Relaxed crystal structures

La4Fe3RuO12 (P-1), relaxed in r2SCAN+U:
{"group": "P-1", "cell": {"a": 5.55, "b": 5.608, "c": 7.911, "alpha": 89.32, "beta": 89.87, "gamma": 89.86}, "sites": [["La", "2i", 0.9935, 0.0443, 0.2509], ["La", "2i", 0.5104, 0.5402, 0.2513], ["Ru", "1c", 0, 0.5, 0], ["Fe", "1d", 0.5, 0, 0], ["Fe", "1g", 0, 0.5, 0.5], ["Fe", "1f", 0.5, 0, 0.5], ["O", "2i", 0.0834, 0.4837, 0.2542], ["O", "2i", 0.4233, 0.985, 0.2496], ["O", "2i", 0.704, 0.2893, 0.0415], ["O", "2i", 0.7138, 0.2865, 0.4591], ["O", "2i", 0.7927, 0.7923, 0.0442], ["O", "2i", 0.7862, 0.7876, 0.4586]]}

Ca4Fe3TaO12 (P-1), relaxed in r2SCAN+U:
{"group": "P-1", "cell": {"a": 5.375, "b": 5.472, "c": 7.638, "alpha": 90.44, "beta": 90.03, "gamma": 89.92}, "sites": [["Ca", "2i", 0.9904, 0.0409, 0.2614], ["Ca", "2i", 0.5074, 0.5482, 0.2599], ["Ta", "1c", 0, 0.5, 0], ["Fe", "1d", 0.5, 0, 0], ["Fe", "1g", 0, 0.5, 0.5], ["Fe", "1f", 0.5, 0, 0.5], ["O", "2i", 0.0781, 0.4786, 0.252], ["O", "2i", 0.4221, 0.98, 0.2581], ["O", "2i", 0.6995, 0.3023, 0.0396], ["O", "2i", 0.7095, 0.2804, 0.4598], ["O", "2i", 0.8034, 0.7988, 0.0427], ["O", "2i", 0.7802, 0.7899, 0.4599]]}

Ba4Fe3ZrO12 (Im-3), relaxed in r2SCAN+U:
{"group": "Im-3", "cell": {"a": 8.06}, "sites": [["Ba", "8c", 0.25, 0.25, 0.25], ["Zr", "2a", 0, 0, 0], ["Fe", "6b", 0, 0.5, 0.5], ["O", "12d", 0.2597, 0, 0], ["O", "12e", 0.2281, 0, 0.5]]}

Ba4Fe3TiO12 (Im-3), relaxed in r2SCAN+U:
{"group": "Im-3", "cell": {"a": 7.955}, "sites": [["Ba", "8c", 0.25, 0.25, 0.25], ["Ti", "2a", 0, 0, 0], ["Fe", "6b", 0, 0.5, 0.5], ["O", "12d", 0.2508, 0, 0], ["O", "12e", 0.2321, 0, 0.5]]}

Ba4Fe3TiO12 (Cm), relaxed in r2SCANh:
{"group": "Cm", "cell": {"a": 11.306, "b": 7.865, "c": 7.987, "beta": 134.84}, "sites": [["Ba", "4b", 0, 0.2494, 0], ["Ba", "4b", 0.007, 0.2488, 0.5123], ["Fe", "2a", 0.2542, 0, 0.0169], ["Fe", "2a", 0.2622, 0, 0.5112], ["Fe", "2a", 0.7391, 0, 0.4966], ["Ti", "2a", 0.7649, 0, 0.0297], ["O", "2a", 0.034, 0, 0.7856], ["O", "2a", 0.2521, 0, 0.722], ["O", "2a", 0.254, 0, 0.2731], ["O", "2a", 0.4836, 0, 0.2354], ["O", "2a", 0.4943, 0, 0.7419], ["O", "2a", 0.7511, 0, 0.248], ["O", "2a", 0.7507, 0, 0.7386], ["O", "2a", 0.995, 0, 0.243], ["O", "4b", 0.2497, 0.2713, 0.4966], ["O", "4b", 0.254, 0.2476, 0.0049]]}

Sr4Fe3ZrO12 (R-3), relaxed in r2SCAN+U:
{"group": "R-3", "cell": {"a": 11.124, "c": 13.573}, "sites": [["Sr", "6c", 0, 0, 0.2506], ["Sr", "18f", 0.3337, 0.1672, 0.4169], ["Zr", "3a", 0, 0, 0], ["Zr", "3b", 0, 0, 0.5], ["Fe", "9e", 0.5, 0, 0], ["Fe", "9d", 0.5, 0, 0.5], ["O", "18f", 0.1732, 0.099, 0.0873], ["O", "18f", 0.1742, 0.075, 0.5863], ["O", "18f", 0.9892, 0.7316, 0.246], ["O", "18f", 0.3237, 0.4248, 0.4114]]}

Sr4Fe3SnO12 (R-3), relaxed in r2SCAN+U:
{"group": "R-3", "cell": {"a": 11.072, "c": 13.507}, "sites": [["Sr", "6c", 0, 0, 0.2503], ["Sr", "18f", 0.3336, 0.1669, 0.4168], ["Sn", "3a", 0, 0, 0], ["Sn", "3b", 0, 0, 0.5], ["Fe", "9e", 0.5, 0, 0], ["Fe", "9d", 0.5, 0, 0.5], ["O", "18f", 0.1715, 0.0983, 0.0863], ["O", "18f", 0.1724, 0.0737, 0.5855], ["O", "18f", 0.994, 0.7352, 0.2478], ["O", "18f", 0.3281, 0.4258, 0.4136]]}

Sr4Fe3HfO12 (R-3), relaxed in r2SCAN+U:
{"group": "R-3", "cell": {"a": 11.102, "c": 13.553}, "sites": [["Sr", "6c", 0, 0, 0.2505], ["Sr", "18f", 0.3337, 0.1672, 0.4169], ["Hf", "3a", 0, 0, 0], ["Hf", "3b", 0, 0, 0.5], ["Fe", "9e", 0.5, 0, 0], ["Fe", "9d", 0.5, 0, 0.5], ["O", "18f", 0.1725, 0.0977, 0.0869], ["O", "18f", 0.1734, 0.0755, 0.586], ["O", "18f", 0.9897, 0.7329, 0.2461], ["O", "18f", 0.3241, 0.424, 0.4116]]}

Sr4Fe3ZrO12 (P4/mbm), relaxed in r2SCAN+U:
{"group": "P4/mbm", "cell": {"a": 5.546, "c": 15.648}, "sites": [["Sr", "4f", 0, 0.5, 0.1211], ["Sr", "4f", 0, 0.5, 0.3603], ["Fe", "2a", 0, 0, 0], ["Fe", "4e", 0, 0, 0.2435], ["Zr", "2b", 0, 0, 0.5], ["O", "4e", 0, 0, 0.1233], ["O", "4e", 0, 0, 0.3647], ["O", "4g", 0.249, 0.749, 0], ["O", "4h", 0.1784, 0.6784, 0.5], ["O", "8k", 0.2537, 0.7537, 0.2432]]}

Sr4Fe3ZrO12 (R-3), relaxed in r2SCAN+U:
{"group": "R-3", "cell": {"a": 5.547, "c": 27.185}, "sites": [["Sr", "6c", 0, 0, 0.1277], ["Sr", "6c", 0, 0, 0.379], ["Zr", "3a", 0, 0, 0], ["Fe", "6c", 0, 0, 0.2484], ["Fe", "3b", 0, 0, 0.5], ["O", "18f", 0.3448, 0.196, 0.0443], ["O", "18f", 0.3343, 0.1865, 0.5408]]}
